Relaxed structures from a DFT study of a vacancy of Si in SiGe (F-43m)

They can include metastable forms and reference structures, such as a clean host or a free molecule. Learned potentials proposed many of the starting structures, and made any amorphous part.

A periodic cell (Ge128Si127, charge +1, net moment 1 μB), relaxed in DD-r2SCAN (7.7% exact exchange):
255
Lattice="-11.077 11.077 11.077 11.077 -11.077 11.077 11.077 11.077 -11.077" pbc="T T T"
Si 9.693 9.692 -9.692
Ge 8.308 8.307 -8.308
Si 6.926 9.697 -6.927
Ge 5.541 8.311 -5.538
Ge 11.075 8.307 -5.54
Ge 8.306 11.086 -5.546
Ge 5.539 13.848 -5.54
Si 6.926 6.924 -4.156
Si 12.459 6.922 -4.156
Si 4.158 9.697 -4.156
Si 9.694 9.698 -4.159
Si 6.926 12.465 -4.155
Si 4.153 15.23 -4.154
Si 4.152 4.164 -4.146
Ge 8.309 2.77 -2.769
Ge 5.543 5.543 -2.766
Ge 11.075 5.537 -2.772
Ge 16.601 5.543 -2.787
Ge 2.776 8.317 -2.762
Ge 8.308 8.311 -2.773
Ge 13.842 8.307 -2.77
Ge 5.54 11.078 -2.769
Ge 5.535 16.614 -2.767
Si 4.144 1.398 -1.375
Si 9.692 1.384 -1.384
Si 15.24 1.398 -1.394
Si 1.364 4.188 -1.352
Si 6.926 4.154 -1.383
Si 12.458 4.154 -1.385
Si 4.156 6.924 -1.382
Si 9.692 6.924 -1.384
Si 15.227 6.924 -1.387
Si 6.924 9.692 -1.386
Si 12.459 9.692 -1.383
Si 4.143 12.449 -1.387
Si 6.918 15.226 -1.385
Si 4.151 17.999 -1.384
Ge 2.769 -0.001 0.001
Ge 8.308 0 0
Ge 13.854 0.009 0.001
Ge 0.004 2.761 0.005
Ge 5.543 2.77 0.004
Ge 11.075 2.77 0
Ge 16.628 2.789 0.005
Ge 2.783 5.543 0.018
Ge 8.308 5.537 0.003
Ge 13.84 5.543 -0.003
Ge 5.542 8.307 0.001
Ge 11.076 8.311 0.004
Ge 2.752 11.054 0.003
Ge 8.308 11.077 0
Ge 5.53 13.838 0
Ge 2.766 16.614 -0.002
Ge -0.001 19.384 0
Si 4.154 -1.386 1.386
Si 9.693 -1.385 1.383
Si 15.235 -1.38 1.381
Si 1.391 1.381 1.392
Si 6.926 1.381 1.387
Si 12.463 1.388 1.382
Si 18.008 1.393 1.377
Si 4.163 4.149 1.393
Si 9.693 4.149 1.39
Si -1.353 4.187 1.365
Si 15.231 4.164 1.378
Si 1.388 6.925 1.389
Si 6.925 6.922 1.387
Si 12.458 6.924 1.388
Si 4.153 9.688 1.384
Si 9.689 9.698 1.391
Si 1.379 12.453 1.38
Si 6.92 12.458 1.382
Si 4.148 15.227 1.381
Si 1.382 17.998 1.383
Ge 13.846 -2.766 2.767
Ge 0.001 -0.001 2.77
Ge 5.539 -0.001 2.77
Ge 11.077 0.001 2.768
Ge 16.617 0.005 2.767
Ge 2.773 2.768 2.774
Ge 8.308 2.761 2.778
Ge 13.847 2.771 2.769
Ge 0.017 5.543 2.784
Ge 5.544 5.537 2.775
Ge 11.075 5.537 2.772
Ge -2.763 8.317 2.777
Ge 2.777 8.311 2.778
Ge 8.308 8.307 2.772
Ge 0.002 11.054 2.752
Ge 5.538 11.076 2.769
Ge 2.765 13.841 2.766
Ge 8.304 13.847 2.764
Ge -0.003 16.614 2.767
Ge 5.532 16.614 2.764
Ge 2.765 19.385 2.766
Si 12.464 -1.38 4.149
Si -1.376 1.398 4.145
Si -1.388 12.449 4.143
Si 1.38 15.227 4.149
Si 6.915 15.226 4.144
Si 4.148 17.996 4.149
Si 9.69 -4.153 4.151
Si 15.222 -4.144 4.162
Si 1.385 -1.386 4.155
Si 6.923 -1.389 4.154
Si 4.157 1.381 4.158
Si 9.695 1.372 4.165
Si 15.233 1.389 4.151
Si 1.392 4.149 4.164
Si 6.927 4.15 4.159
Si -4.147 4.164 4.153
Si 12.461 4.153 4.155
Si -1.383 6.924 4.157
Si 4.159 6.919 4.16
Si 9.691 6.922 4.156
Si -4.157 9.697 4.159
Si 1.383 9.688 4.154
Si 6.922 9.691 4.153
Si 4.149 12.458 4.15
Si -4.155 15.23 4.154
Si -1.385 17.999 4.152
Ge 5.53 -2.766 5.53
Ge 11.07 -2.76 5.532
Ge 2.769 -0.001 5.539
Ge 13.846 0 5.538
Ge 0.003 2.77 5.544
Ge 5.541 2.764 5.542
Ge 11.077 2.763 5.543
Ge -2.766 5.543 5.544
Ge 2.774 5.537 5.545
Ge 8.309 5.537 5.542
Ge 13.852 5.535 5.533
Ge -5.539 8.311 5.542
Ge 0 8.307 5.543
Ge 5.541 8.308 5.542
Ge 11.076 8.307 5.54
Ge -2.77 11.078 5.541
Ge 2.768 11.076 5.539
Ge 8.306 11.076 5.539
Ge -5.541 13.848 5.54
Ge -0.001 13.838 5.531
Ge 5.533 13.845 5.534
Ge -2.768 16.614 5.536
Ge 2.763 16.614 5.533
Ge 13.832 -5.543 5.552
Ge 8.305 -0.023 5.556
Si 9.659 -6.89 6.943
Si 6.918 -4.153 6.919
Si 12.441 -4.118 6.944
Si 4.154 -1.389 6.924
Si 1.386 1.381 6.927
Si 6.928 1.376 6.928
Si 12.458 1.375 6.927
Si 4.158 4.15 6.928
Si -1.384 4.154 6.927
Si 9.693 4.151 6.925
Si -4.157 6.924 6.927
Si 1.386 6.922 6.926
Si 6.925 6.921 6.926
Si 12.464 6.924 6.92
Si -6.928 9.697 6.927
Si -1.386 9.692 6.925
Si 4.152 9.691 6.922
Si 9.691 9.692 6.924
Si -4.156 12.465 6.927
Si 1.381 12.458 6.921
Si 6.916 12.458 6.917
Si -1.386 15.226 6.919
Si 4.143 15.226 6.915
Si 9.686 -1.428 6.96
Ge 13.832 -8.288 8.304
Ge 11.059 -5.513 8.326
Ge -0.001 0 8.309
Ge 5.555 -0.023 8.306
Ge 11.071 -0.019 8.313
Ge -2.769 2.77 8.31
Ge 2.777 2.761 8.308
Ge 8.31 2.764 8.311
Ge 13.842 2.763 8.308
Ge 0.002 5.537 8.309
Ge 5.541 5.537 8.31
Ge 11.078 5.535 8.306
Ge -8.309 8.307 8.309
Ge -2.774 8.311 8.309
Ge 2.771 8.307 8.309
Ge 8.308 8.307 8.309
Ge -5.547 11.086 8.307
Ge -0.001 11.077 8.309
Ge 5.538 11.076 8.307
Ge 11.074 11.076 8.31
Ge 2.764 13.847 8.305
Ge 8.303 13.838 8.303
Ge 8.35 -2.885 8.351
Si 9.692 -9.69 9.693
Si 6.942 -6.89 9.66
Si 6.959 -1.428 9.687
Si 12.425 -1.428 9.699
Si -1.385 1.384 9.693
Si 4.164 1.372 9.696
Si 9.692 1.376 9.693
Si 1.389 4.149 9.694
Si 6.924 4.151 9.693
Si 12.46 4.151 9.692
Si -1.385 6.924 9.693
Si 4.155 6.922 9.692
Si 9.692 6.922 9.693
Si -9.693 9.692 9.694
Si -4.16 9.698 9.695
Si 1.39 9.698 9.69
Si 6.923 9.692 9.692
Ge 11.034 -2.884 11.035
Ge 8.325 -5.514 11.06
Ge 5.531 -2.76 11.071
Ge 2.767 0.001 11.078
Ge 8.312 -0.019 11.072
Ge -0.001 2.77 11.076
Ge 5.542 2.763 11.078
Ge 11.074 2.764 11.075
Ge -2.773 5.537 11.076
Ge 2.771 5.537 11.076
Ge 8.305 5.535 11.079
Ge -5.541 8.307 11.076
Ge 0.003 8.311 11.077
Ge 5.539 8.307 11.077
Ge 8.309 11.076 11.075
Si 6.943 -4.118 12.442
Si 9.698 -1.428 12.426
Si 4.148 -1.38 12.465
Si 1.381 1.388 12.464
Si 6.926 1.375 12.459
Si -1.386 4.154 12.459
Si 4.154 4.153 12.462
Si 9.691 4.151 12.461
Si -4.156 6.922 12.46
Si 1.387 6.924 12.458
Si 6.919 6.924 12.465
Ge 8.303 -8.288 13.833
Ge 5.551 -5.543 13.833
Ge 2.766 -2.766 13.846
Ge 5.537 0 13.847
Ge 2.768 2.771 13.848
Ge 8.307 2.763 13.843
Ge -0.004 5.543 13.841
Ge -2.771 8.307 13.843
Ge 0 0.009 13.855
Ge 5.532 5.535 13.853
Si 4.161 -4.144 15.223
Si 1.38 -1.38 15.236
Si -1.395 1.398 15.241
Si 4.15 1.389 15.234
Si 1.377 4.164 15.232
Ge 2.766 0.005 16.618
Ge 0.004 2.789 16.629
Ge -2.788 5.543 16.601
Si 1.376 1.393 18.009

A periodic cell (Ge128Si127), relaxed in DD-r2SCAN (7.7% exact exchange):
255
Lattice="-11.077 11.077 11.077 11.077 -11.077 11.077 11.077 11.077 -11.077" pbc="T T T"
Ge 11.074 11.072 -8.313
Si 6.925 9.688 -6.919
Si 12.459 9.68 -6.936
Ge 11.078 8.288 -5.555
Ge 5.533 8.316 -5.525
Ge 8.313 11.074 -5.54
Ge 5.537 13.846 -5.525
Si 6.922 6.926 -4.151
Si 12.463 6.865 -4.212
Si 9.701 9.682 -4.164
Si 4.139 4.167 -4.135
Si 4.154 9.71 -4.129
Si 6.935 12.466 -4.15
Si 4.147 15.22 -4.126
Ge 2.761 2.775 -2.755
Ge 11.078 5.522 -2.789
Ge 16.61 5.53 -2.783
Ge 5.533 5.552 -2.761
Ge 8.319 8.303 -2.773
Ge 13.839 8.269 -2.807
Ge 5.558 11.078 -2.755
Ge 2.767 19.365 -2.753
Ge 2.765 8.399 -2.678
Ge 2.77 13.829 -2.722
Si 4.152 1.386 -1.38
Si 12.459 4.141 -1.396
Si 1.382 4.165 -1.372
Si 6.925 4.158 -1.389
Si 4.154 6.948 -1.367
Si 9.701 6.913 -1.395
Si 15.216 6.904 -1.398
Si 6.946 9.693 -1.383
Si 12.462 9.669 -1.408
Si 4.147 17.972 -1.374
Si 1.386 20.757 -1.372
Si 4.19 12.472 -1.349
Si 1.408 9.848 -1.229
Si 1.36 15.075 -1.229
Ge 2.771 -0.005 0.006
Ge 13.848 0.005 -0.005
Ge -0.003 2.774 0.006
Ge 5.541 2.773 -0.001
Ge 11.074 2.763 -0.005
Ge 16.618 2.77 -0.003
Ge 8.313 5.536 -0.003
Ge 13.838 5.524 -0.006
Ge 2.768 5.556 0.009
Ge 5.558 8.322 0.002
Ge 11.084 8.296 -0.006
Ge -0.002 8.355 0.017
Ge 8.332 11.077 0
Ge 5.604 13.867 -0.021
Ge 2.77 16.568 0.017
Ge 0.001 19.367 0.009
Ge 2.811 11.312 0.235
Ge -0.043 13.611 0.235
Si 9.694 -1.38 1.383
Si 15.229 -1.38 1.386
Si 1.384 1.384 1.385
Si 6.923 1.384 1.385
Si 12.461 1.384 1.385
Si 18 1.384 1.385
Si 9.694 4.149 1.386
Si 15.229 4.149 1.384
Si -1.389 4.163 1.387
Si 4.157 4.163 1.383
Si 6.935 6.927 1.389
Si 12.461 6.91 1.385
Si 1.384 6.952 1.385
Si 4.19 9.728 1.395
Si 9.708 9.684 1.385
Si 6.952 12.461 1.385
Si 4.19 15.195 1.374
Si 1.384 17.97 1.385
Ge -0.043 11.312 2.534
Ge 2.811 13.611 2.534
Ge 8.313 -2.768 2.772
Ge 13.838 -2.755 2.775
Ge 5.541 -0.004 2.77
Ge 11.074 0.005 2.775
Ge 16.618 -0.001 2.773
Ge -2.772 2.773 2.77
Ge 2.771 2.774 2.764
Ge 8.305 2.77 2.773
Ge 13.848 2.763 2.775
Ge 11.084 5.524 2.775
Ge 16.609 5.536 2.772
Ge 0.001 5.556 2.761
Ge 5.537 5.552 2.77
Ge 8.335 8.293 2.776
Ge 13.838 8.296 2.776
Ge 2.77 8.355 2.752
Ge 5.604 11.056 2.79
Ge 11.085 11.066 2.78
Ge -0.002 16.568 2.752
Ge -2.769 19.371 2.77
Ge 2.768 19.367 2.761
Si 1.36 9.848 3.999
Si 1.408 15.075 3.999
Si -1.383 1.386 4.149
Si 4.152 1.383 4.149
Si 1.386 4.165 4.141
Si -1.386 6.948 4.136
Si 4.147 6.95 4.144
Si -1.422 12.472 4.119
Si 4.19 12.451 4.119
Si -1.379 17.972 4.144
Si 4.154 17.975 4.136
Si 9.701 -4.144 4.164
Si 15.216 -4.135 4.167
Si 6.925 -1.389 4.159
Si 12.459 -1.372 4.166
Si 9.688 1.386 4.163
Si 15.234 1.382 4.163
Si 12.463 4.141 4.166
Si -4.157 4.158 4.159
Si 6.92 4.158 4.158
Si 9.706 6.904 4.167
Si 15.221 6.913 4.164
Si 6.969 9.676 4.17
Si 12.461 9.669 4.177
Ge 0.003 8.399 5.447
Ge 2.765 16.524 5.447
Ge 8.319 -5.535 5.543
Ge 5.533 -2.783 5.53
Ge 2.761 -0.006 5.524
Ge 0.007 2.775 5.524
Ge 5.532 2.772 5.537
Ge -2.764 5.552 5.53
Ge 2.767 5.558 5.522
Ge 5.547 8.311 5.535
Ge -2.79 11.079 5.524
Ge 2.77 11.094 5.491
Ge -0.002 13.829 5.491
Ge 5.558 13.844 5.524
Ge -2.779 16.612 5.535
Ge 13.839 -5.501 5.577
Ge 11.078 -2.753 5.558
Ge 8.308 -0.001 5.552
Ge 13.845 0.008 5.556
Ge 11.078 2.76 5.556
Ge 8.313 5.53 5.552
Ge 13.844 5.522 5.558
Ge 11.083 8.269 5.577
Ge 8.335 11.07 5.553
Si 9.701 -6.913 6.933
Si 6.922 -4.157 6.92
Si 4.139 -1.398 6.904
Si 1.384 1.384 6.91
Si 6.91 1.38 6.927
Si 9.691 4.136 6.948
Si -1.371 4.167 6.904
Si 4.144 4.164 6.913
Si -4.154 6.926 6.92
Si 6.923 6.92 6.926
Si 1.382 6.981 6.865
Si -6.933 9.682 6.933
Si -1.386 9.71 6.898
Si 4.147 9.703 6.896
Si 9.706 9.679 6.942
Si -4.167 12.466 6.919
Si 1.384 12.461 6.894
Si 6.935 12.457 6.919
Si -1.379 15.22 6.896
Si 4.154 15.213 6.898
Si 12.463 -4.096 6.981
Si 9.698 -1.374 6.951
Si 12.461 1.384 6.953
Si 12.459 6.865 6.981
Ge 8.313 -8.305 8.31
Ge 11.078 -5.519 8.324
Ge 8.298 -2.766 8.311
Ge 0.007 -0.007 8.296
Ge 5.51 -0.007 8.293
Ge -2.742 2.776 8.293
Ge 2.761 2.775 8.296
Ge 8.287 2.767 8.322
Ge -5.53 5.535 8.311
Ge 5.526 5.542 8.304
Ge 0.006 5.576 8.27
Ge -2.764 8.316 8.294
Ge 2.767 8.324 8.288
Ge 8.313 8.294 8.316
Ge -5.545 11.074 8.31
Ge 0.001 11.085 8.291
Ge 5.537 11.076 8.294
Ge -2.769 13.846 8.294
Ge 2.768 13.837 8.291
Ge 11.075 0.017 8.355
Ge 11.08 5.447 8.399
Si 9.694 -9.694 9.697
Si 6.925 -6.919 9.688
Si 9.698 -4.127 9.703
Si 6.876 -1.401 9.676
Si -1.369 1.385 9.684
Si 4.137 1.384 9.684
Si 9.655 1.374 9.728
Si -4.108 4.17 9.676
Si 1.384 4.177 9.669
Si 6.899 4.152 9.694
Si -1.371 6.942 9.679
Si 4.144 6.933 9.683
Si 9.691 6.898 9.71
Si -4.157 9.688 9.688
Si 1.386 9.705 9.681
Si 6.92 9.688 9.688
Si -1.389 12.459 9.683
Si 4.157 12.463 9.683
Ge 8.308 -5.525 11.077
Ge 5.51 -2.784 11.07
Ge 2.76 -0.011 11.066
Ge 8.241 -0.021 11.056
Ge 0.008 2.78 11.066
Ge 5.513 2.769 11.077
Ge 8.287 5.524 11.079
Ge -2.742 5.553 11.07
Ge 2.761 5.55 11.071
Ge -5.54 8.294 11.077
Ge 0.007 8.322 11.071
Ge 5.532 8.309 11.074
Ge -2.772 11.076 11.074
Ge 8.305 11.073 11.076
Si 6.91 -4.15 12.457
Si 4.137 -1.393 12.461
Si 9.655 -1.35 12.451
Si 1.384 1.384 12.462
Si 6.893 1.384 12.462
Si 9.655 4.118 12.472
Si -1.369 4.162 12.461
Si 4.137 4.162 12.462
Si -4.142 6.919 12.457
Si 1.384 6.936 12.462
Si 6.91 6.919 12.466
Si -6.92 9.683 12.464
Si 9.689 9.683 12.46
Ge 8.287 -2.755 13.845
Ge 5.513 0 13.846
Ge -2.745 2.769 13.846
Ge -5.519 5.524 13.845
Ge 2.76 2.78 13.857
Ge 8.241 2.79 13.867
Ge 0.007 5.55 13.853
Ge 5.51 5.553 13.853
Si 6.899 -1.384 15.23
Si -1.369 1.384 15.239
Si 4.137 1.385 15.239
Si -4.131 4.152 15.23
Si 6.876 4.17 15.247
Si 1.384 4.177 15.254
Ge 5.526 -2.774 16.62
Ge 2.761 -0.007 16.628
Ge 0.007 2.775 16.628
Ge 5.51 2.776 16.63
Si 1.384 1.384 18.013
Ge 0.007 -0.006 19.4

A periodic cell (Ge128Si127, charge -1, net moment 1 μB), relaxed in DD-r2SCAN (7.7% exact exchange):
255
Lattice="-11.077 11.077 11.077 11.077 -11.077 11.077 11.077 11.077 -11.077" pbc="T T T"
Si 9.692 9.692 -9.693
Ge 8.307 8.308 -8.307
Ge 8.303 13.849 -8.305
Si 9.692 6.923 -6.922
Si 6.921 9.694 -6.922
Si 9.689 12.462 -6.922
Ge 8.307 5.538 -5.536
Ge 13.847 5.54 -5.537
Ge 5.536 8.311 -5.535
Ge 11.076 8.308 -5.536
Ge 8.304 11.078 -5.535
Si 4.156 4.154 -4.15
Si 15.23 4.154 -4.151
Si 6.923 6.924 -4.151
Si 9.691 9.692 -4.151
Si 6.915 12.467 -4.157
Si 9.692 4.154 -4.15
Si 12.461 6.923 -4.15
Ge 2.769 2.768 -2.769
Ge 8.307 2.768 -2.765
Ge 13.843 2.772 -2.764
Ge 5.544 5.537 -2.762
Ge 11.079 5.536 -2.762
Ge 2.77 8.311 -2.769
Ge 8.31 8.305 -2.762
Ge 5.536 11.079 -2.769
Ge 11.078 11.071 -2.762
Ge 8.304 13.845 -2.769
Ge 5.513 16.606 -2.793
Si 4.155 1.383 -1.384
Si 9.695 1.39 -1.377
Si 15.228 1.387 -1.38
Si 1.384 4.154 -1.384
Si 6.934 4.155 -1.372
Si 12.461 4.153 -1.372
Si 4.155 6.925 -1.383
Si 9.695 6.92 -1.372
Si 15.225 6.92 -1.377
Si 6.922 9.693 -1.384
Si 12.46 9.681 -1.372
Si 4.148 12.467 -1.392
Si 9.69 12.46 -1.383
Si 6.91 15.232 -1.396
Si 4.149 17.997 -1.394
Ge 8.307 0.002 0.002
Ge 13.841 0.007 0.007
Ge 19.382 0.002 0.002
Ge -0.002 2.77 0.001
Ge 5.542 2.768 0.002
Ge 11.072 2.775 0.016
Ge 16.608 2.773 0.007
Ge 2.77 5.539 0.001
Ge 8.331 5.529 0.025
Ge 13.84 5.543 0.016
Ge 5.543 8.305 0.004
Ge 11.086 8.284 0.025
Ge 2.77 11.079 -0.003
Ge 8.31 11.072 0.004
Ge 5.536 13.845 -0.003
Ge 2.766 16.613 -0.006
Si 4.155 -1.384 1.384
Si 9.695 -1.377 1.39
Si 15.228 -1.38 1.387
Si 1.384 1.383 1.383
Si 6.93 1.39 1.391
Si 12.465 1.403 1.403
Si 17.995 1.387 1.387
Si 4.157 4.155 1.386
Si 9.741 4.175 1.44
Si 15.212 4.15 1.403
Si 1.384 6.926 1.382
Si 6.932 6.92 1.389
Si 12.44 6.874 1.44
Si 4.154 9.692 1.383
Si 9.695 9.682 1.389
Si 1.383 12.463 1.382
Si 6.922 12.46 1.383
Si 4.152 15.232 1.382
Si 1.385 17.999 1.382
Ge 2.769 -2.769 2.768
Ge 8.307 -2.766 2.768
Ge 13.843 -2.765 2.772
Ge -0.002 0 2.77
Ge 5.542 0.002 2.768
Ge 11.072 0.016 2.776
Ge 16.608 0.007 2.774
Ge 2.77 2.768 2.769
Ge 8.324 2.77 2.771
Ge 13.811 2.804 2.804
Ge -0.002 5.54 2.769
Ge 5.545 5.536 2.773
Ge 16.599 5.543 2.776
Ge 2.77 8.308 2.77
Ge 8.326 8.289 2.779
Ge 13.845 8.291 2.771
Ge -0.001 11.078 2.768
Ge 5.542 11.073 2.771
Ge 11.079 11.07 2.773
Ge -2.77 13.846 2.768
Ge 2.77 13.845 2.768
Ge 0 16.615 2.768
Ge 11.205 5.409 2.921
Si 9.732 6.883 4.139
Si 4.156 -4.151 4.155
Si 9.692 -4.15 4.155
Si 15.23 -4.151 4.155
Si 1.384 -1.385 4.155
Si 6.934 -1.372 4.156
Si 12.461 -1.372 4.154
Si 4.157 1.386 4.155
Si 9.742 1.441 4.175
Si 15.212 1.403 4.15
Si 1.384 4.153 4.154
Si 6.937 4.155 4.156
Si 17.987 4.153 4.154
Si -1.389 6.923 4.155
Si 4.156 6.922 4.153
Si 15.174 6.873 4.175
Si 1.383 9.692 4.154
Si 6.931 9.684 4.153
Si 12.46 9.678 4.156
Si -1.389 12.459 4.154
Si 4.155 12.46 4.154
Si 9.693 12.459 4.153
Si -4.155 15.231 4.155
Si 1.385 15.23 4.154
Ge 11.207 2.924 5.408
Ge 13.692 5.408 5.409
Ge 8.307 -5.537 5.539
Ge 13.847 -5.537 5.541
Ge 5.544 -2.762 5.538
Ge 11.078 -2.762 5.537
Ge 2.77 0.001 5.539
Ge 8.331 0.025 5.529
Ge 13.84 0.016 5.543
Ge -0.002 2.768 5.541
Ge 5.545 2.772 5.536
Ge 16.599 2.775 5.543
Ge -2.777 5.536 5.537
Ge 2.77 5.538 5.538
Ge 8.323 5.541 5.541
Ge -0.003 8.308 5.539
Ge 5.541 8.307 5.54
Ge 11.074 8.292 5.541
Ge -2.777 11.071 5.538
Ge 2.768 11.077 5.54
Ge 8.308 11.074 5.54
Ge -5.54 13.845 5.539
Ge -0.002 13.845 5.54
Ge 5.537 13.847 5.54
Si 9.692 -6.922 6.923
Si 6.923 -4.151 6.925
Si 12.461 -4.15 6.923
Si 4.155 -1.384 6.925
Si 9.695 -1.373 6.92
Si 15.225 -1.377 6.92
Si 1.384 1.382 6.927
Si 6.933 1.389 6.92
Si 12.44 1.441 6.874
Si 9.732 4.138 6.883
Si -1.389 4.154 6.923
Si 4.156 4.153 6.923
Si 15.174 4.175 6.874
Si -4.167 6.92 6.92
Si 1.383 6.923 6.923
Si 6.928 6.919 6.92
Si 12.476 6.882 6.883
Si -1.388 9.692 6.925
Si 4.154 9.692 6.923
Si 9.696 9.687 6.92
Si -4.155 12.46 6.925
Si 1.384 12.462 6.926
Si 6.923 12.461 6.923
Ge 8.307 -8.308 8.308
Ge 5.537 -5.536 8.311
Ge 11.076 -5.537 8.308
Ge 2.77 -2.77 8.312
Ge 8.311 -2.763 8.305
Ge 5.543 0.003 8.305
Ge 11.086 0.025 8.284
Ge 2.77 2.769 8.308
Ge 8.326 2.779 8.289
Ge 13.845 2.77 8.291
Ge -0.003 5.538 8.308
Ge 5.541 5.54 8.307
Ge 11.074 5.541 8.293
Ge -2.776 8.305 8.305
Ge 2.768 8.308 8.308
Ge 8.308 8.307 8.308
Ge 13.836 8.289 8.289
Ge -5.543 11.072 8.305
Ge -0.004 11.078 8.311
Ge 5.536 11.079 8.311
Ge 11.075 11.074 8.307
Si 9.692 -9.693 9.693
Si 6.921 -6.922 9.694
Si 9.691 -4.151 9.692
Si 6.922 -1.384 9.693
Si 12.46 -1.372 9.681
Si 4.154 1.383 9.693
Si 9.695 1.389 9.683
Si 1.383 4.154 9.693
Si 6.931 4.153 9.684
Si 12.46 4.155 9.679
Si -1.388 6.924 9.692
Si 4.154 6.923 9.692
Si 9.695 6.919 9.687
Si -4.155 9.693 9.693
Si 1.383 9.694 9.694
Si 6.923 9.692 9.692
Si 12.462 9.684 9.684
Ge 8.304 -5.536 11.079
Ge 5.536 -2.769 11.079
Ge 11.078 -2.762 11.071
Ge 2.77 -0.004 11.079
Ge 8.31 0.004 11.072
Ge -0.001 2.768 11.078
Ge 5.542 2.77 11.073
Ge 11.079 2.772 11.071
Ge -2.777 5.537 11.071
Ge 2.768 5.539 11.078
Ge 8.308 5.54 11.074
Ge -5.543 8.305 11.072
Ge -0.004 8.311 11.079
Ge 5.536 8.31 11.079
Ge 11.075 8.307 11.074
Ge -8.309 11.073 11.073
Si 9.689 -6.923 12.462
Si 6.915 -4.157 12.467
Si 4.148 -1.392 12.468
Si 9.69 -1.384 12.46
Si 1.383 1.381 12.463
Si 6.922 1.383 12.461
Si -1.389 4.154 12.459
Si 4.155 4.154 12.46
Si 9.693 4.153 12.459
Si -4.156 6.925 12.46
Si 1.384 6.926 12.462
Si 6.923 6.923 12.461
Ge 8.304 -2.77 13.845
Ge 5.536 -0.004 13.845
Ge -2.77 2.768 13.847
Ge 2.77 2.768 13.846
Ge -5.54 5.539 13.845
Ge -0.002 5.54 13.846
Ge 5.537 5.539 13.847
Si 6.91 -1.396 15.233
Si 4.152 1.381 15.232
Si -4.155 4.154 15.231
Si 1.385 4.154 15.231
Ge 5.513 -2.793 16.606
Ge 2.766 -0.007 16.613
Ge 0 2.768 16.615
Si 4.149 -1.395 17.997
Si 1.385 1.382 18
